Relaxed structures: Fm-3m NiSi2(111) on Fm-3m ZrC(100)

7 cells of NiSi2(111) on 8 of ZrC(100), with [1-21] along [011]; the film is strained by +1.1% and +0.1% in the plane and −0.2% along its normal. The learned potential PET-MAD placed the film on the substrate, for up to three pairs of terminations. DFT then relaxed up to 6 Å on each side of the interface, with the rest of the substrate held and the rest of the film rigid, and the same atoms of each slab alone.

The interface (40 C, 28 Ni, 56 Si and 40 Zr atoms), relaxed in r2SCAN+rVV10:
164
Lattice="-6.6543 0 0 -3.3272 -13.3087 0 0 0 35.84" pbc="T T F"
C -8.319 -11.648 6.858
C -4.992 -11.648 6.858
Zr -6.657 -9.982 6.933
Zr -3.33 -9.982 6.933
C -8.319 -8.321 6.858
C -4.992 -8.321 6.858
Zr -6.657 -6.655 6.933
Zr -3.33 -6.655 6.933
C -4.992 -4.994 6.858
C -1.665 -4.994 6.858
Zr -6.657 -3.328 6.933
Zr -3.33 -3.328 6.933
C -4.992 -1.667 6.858
C -1.665 -1.667 6.858
Zr -3.33 -0.001 6.933
Zr -0.003 -0.001 6.933
Zr -8.319 -11.644 9.226
Zr -4.992 -11.644 9.226
C -6.657 -9.983 9.188
C -3.33 -9.983 9.188
Zr -8.319 -8.317 9.226
Zr -4.992 -8.317 9.226
C -6.657 -6.656 9.188
C -3.33 -6.656 9.188
Zr -4.992 -4.99 9.226
Zr -1.665 -4.99 9.226
C -6.657 -3.329 9.188
C -3.33 -3.329 9.188
Zr -4.992 -1.663 9.226
Zr -1.665 -1.663 9.226
C -3.33 -0.002 9.188
C -0.003 -0.002 9.188
C -8.318 -11.645 11.547
C -4.991 -11.645 11.547
Zr -6.654 -9.982 11.547
Zr -3.327 -9.982 11.547
C -8.318 -8.318 11.547
C -4.991 -8.318 11.547
Zr -6.654 -6.654 11.547
Zr -3.327 -6.654 11.547
C -4.991 -4.991 11.547
C -1.664 -4.991 11.547
Zr -6.654 -3.327 11.547
Zr -3.327 -3.327 11.547
C -4.991 -1.664 11.547
C -1.664 -1.664 11.547
Zr -3.327 0 11.547
Zr 0 0 11.547
Zr -8.326 -11.658 13.857
Zr -4.978 -11.653 13.874
C -6.654 -9.984 13.926
C -3.344 -9.972 13.914
Zr -8.321 -8.332 13.879
Zr -4.979 -8.312 13.888
C -6.66 -6.659 13.948
Zr -4.992 -4.978 13.878
Zr -1.652 -4.997 13.888
C -6.672 -3.337 13.915
C -3.327 -3.326 13.924
Zr -4.999 -1.652 13.857
Zr -1.65 -1.657 13.874
C -3.329 -0.001 13.929
C -0.019 0 13.904
C -3.334 -6.65 13.95
C -8.348 -11.643 16.146
Zr -6.678 -10.068 16.128
Zr -3.349 -3.243 16.128
C -5.021 -1.667 16.144
Zr -3.325 -9.991 16.171
Zr -6.668 -6.718 16.182
Zr -3.34 -6.594 16.184
Zr -6.65 -3.32 16.17
Zr -6.629 -0.001 16.193
Zr -3.38 -0.001 16.166
C -4.989 -11.639 16.284
C -8.32 -8.389 16.336
C -4.99 -8.269 16.327
C -1.663 -5.039 16.328
C -4.994 -4.919 16.339
C -1.663 -1.669 16.284
Si -4.829 -11.485 18.176
Si -8.227 -9.162 18.191
Si -4.861 -7.831 18.203
Si -1.533 -5.48 18.203
Si -4.897 -4.144 18.194
Si -1.501 -1.828 18.175
Si -4.885 0 18.447
Ni -7.005 -11.347 19.074
Ni -3.686 -9.606 19.112
Ni -7.012 -7.45 19.135
Ni -3.684 -5.861 19.135
Ni -7.013 -3.704 19.112
Ni -3.679 -1.968 19.07
Ni -0.394 -0.001 19.123
Si -9.209 -11.419 19.811
Si -5.92 -9.466 19.761
Si -2.569 -7.654 19.841
Si -5.897 -5.654 19.838
Si -2.59 -3.845 19.763
Si -5.882 -1.89 19.81
Si -2.592 -0.002 19.753
Si -6.978 -11.384 21.347
Si -3.65 -1.926 21.344
Si -3.641 -9.531 21.366
Si -6.971 -7.576 21.383
Si -3.643 -5.734 21.383
Si -6.968 -3.778 21.366
Si -0.317 0 21.374
Ni -5.847 -9.49 22.149
Ni -2.52 -3.823 22.149
Ni -2.533 -0.003 22.13
Ni -9.168 -11.425 22.177
Ni -2.516 -7.639 22.184
Ni -5.843 -5.675 22.184
Ni -5.84 -1.888 22.175
Si -4.737 -11.41 22.889
Si -8.048 -9.524 22.907
Si -4.732 -7.601 22.9
Si -8.059 -5.714 22.9
Si -4.722 -3.79 22.907
Si -1.41 -1.905 22.888
Si -4.721 -0.003 22.909
Si -5.818 -13.307 24.478
Si -9.145 -11.406 24.478
Si -5.818 -9.505 24.478
Si -2.491 -7.603 24.478
Si -5.818 -5.702 24.478
Si -2.491 -3.801 24.478
Si -5.818 -1.9 24.478
Ni -8.03 -13.306 25.22
Ni -4.703 -11.405 25.22
Ni -8.03 -9.504 25.22
Ni -4.703 -7.603 25.22
Ni -8.03 -5.702 25.22
Ni -4.703 -3.8 25.22
Ni -1.375 -1.899 25.22
Si -3.588 -13.305 26.005
Si -6.915 -11.404 26.005
Si -3.588 -9.503 26.005
Si -6.915 -7.602 26.005
Si -3.588 -5.7 26.005
Si -6.915 -3.799 26.005
Si -3.588 -1.898 26.005
Si -4.707 -11.406 27.581
Si -8.035 -9.505 27.581
Si -4.707 -7.604 27.581
Si -8.035 -5.702 27.581
Si -4.707 -3.801 27.581
Si -1.38 -1.9 27.581
Si -4.707 0.001 27.581
Ni -6.919 -11.407 28.292
Ni -3.592 -9.505 28.292
Ni -6.919 -7.604 28.292
Ni -3.592 -5.703 28.292
Ni -6.919 -3.802 28.292
Ni -3.592 -1.9 28.292
Ni -0.265 0.001 28.292
Si -5.804 -13.305 29.044
Si -9.131 -11.404 29.044
Si -5.804 -9.503 29.044
Si -2.477 -7.602 29.044
Si -5.804 -5.7 29.044
Si -2.477 -3.799 29.044
Si -5.804 -1.898 29.044

The strained slab of Fm-3m NiSi2(111) alone (28 Ni and 56 Si atoms), relaxed in r2SCAN+rVV10:
84
Lattice="-6.6543 0 0 -3.3272 -13.3087 0 0 0 24" pbc="T T F"
Si -4.795 -11.415 6.684
Si -8.122 -9.514 6.684
Si -4.795 -7.612 6.684
Si -1.468 -5.711 6.684
Si -4.795 -3.81 6.684
Si -1.468 -1.909 6.684
Si -4.795 -0.007 6.684
Ni -7.013 -11.415 7.398
Ni -3.686 -9.513 7.398
Ni -7.013 -7.612 7.398
Ni -3.686 -5.711 7.398
Ni -7.013 -3.81 7.398
Ni -3.686 -1.908 7.398
Ni -0.359 -0.007 7.398
Si -9.226 -11.415 8.089
Si -5.899 -9.513 8.089
Si -2.572 -7.612 8.089
Si -5.899 -5.711 8.089
Si -2.572 -3.81 8.089
Si -5.899 -1.908 8.089
Si -2.572 -0.007 8.089
Si -7.005 -11.414 9.675
Si -3.678 -9.512 9.675
Si -7.005 -7.611 9.675
Si -3.678 -5.71 9.675
Si -7.005 -3.809 9.675
Si -3.678 -1.908 9.675
Si -0.351 -0.006 9.675
Ni -9.216 -11.415 10.45
Ni -5.889 -9.514 10.45
Ni -2.562 -7.613 10.45
Ni -5.889 -5.712 10.45
Ni -2.562 -3.81 10.45
Ni -5.889 -1.909 10.45
Ni -2.562 -0.008 10.45
Si -4.772 -11.417 11.217
Si -8.099 -9.515 11.217
Si -4.772 -7.614 11.217
Si -1.445 -5.713 11.217
Si -4.772 -3.812 11.217
Si -1.445 -1.91 11.217
Si -4.772 -0.009 11.217
Si -9.203 -11.414 12.785
Si -5.875 -9.512 12.785
Si -2.548 -7.611 12.785
Si -5.876 -5.71 12.785
Si -2.548 -3.808 12.785
Si -5.876 -1.907 12.785
Si -2.548 -0.006 12.785
Ni -4.76 -11.413 13.526
Ni -8.087 -9.512 13.526
Ni -4.76 -7.61 13.526
Ni -1.433 -5.709 13.526
Ni -4.76 -3.808 13.526
Ni -1.433 -1.907 13.526
Ni -4.76 -0.006 13.526
Si -6.972 -11.412 14.312
Si -3.645 -9.511 14.312
Si -6.972 -7.609 14.312
Si -3.645 -5.708 14.312
Si -6.972 -3.807 14.312
Si -3.645 -1.906 14.312
Si -0.318 -0.004 14.312
Si -4.765 -11.414 15.888
Si -8.092 -9.513 15.888
Si -4.765 -7.611 15.888
Si -1.438 -5.71 15.888
Si -4.765 -3.809 15.888
Si -1.438 -1.908 15.888
Si -4.765 -0.006 15.888
Ni -6.977 -11.414 16.598
Ni -3.65 -9.513 16.598
Ni -6.977 -7.612 16.598
Ni -3.65 -5.71 16.598
Ni -6.977 -3.809 16.598
Ni -3.65 -1.908 16.598
Ni -0.323 -0.007 16.598
Si -9.188 -11.412 17.35
Si -5.861 -9.511 17.35
Si -2.534 -7.609 17.35
Si -5.861 -5.708 17.35
Si -2.534 -3.807 17.35
Si -5.861 -1.906 17.35
Si -2.534 -0.004 17.35
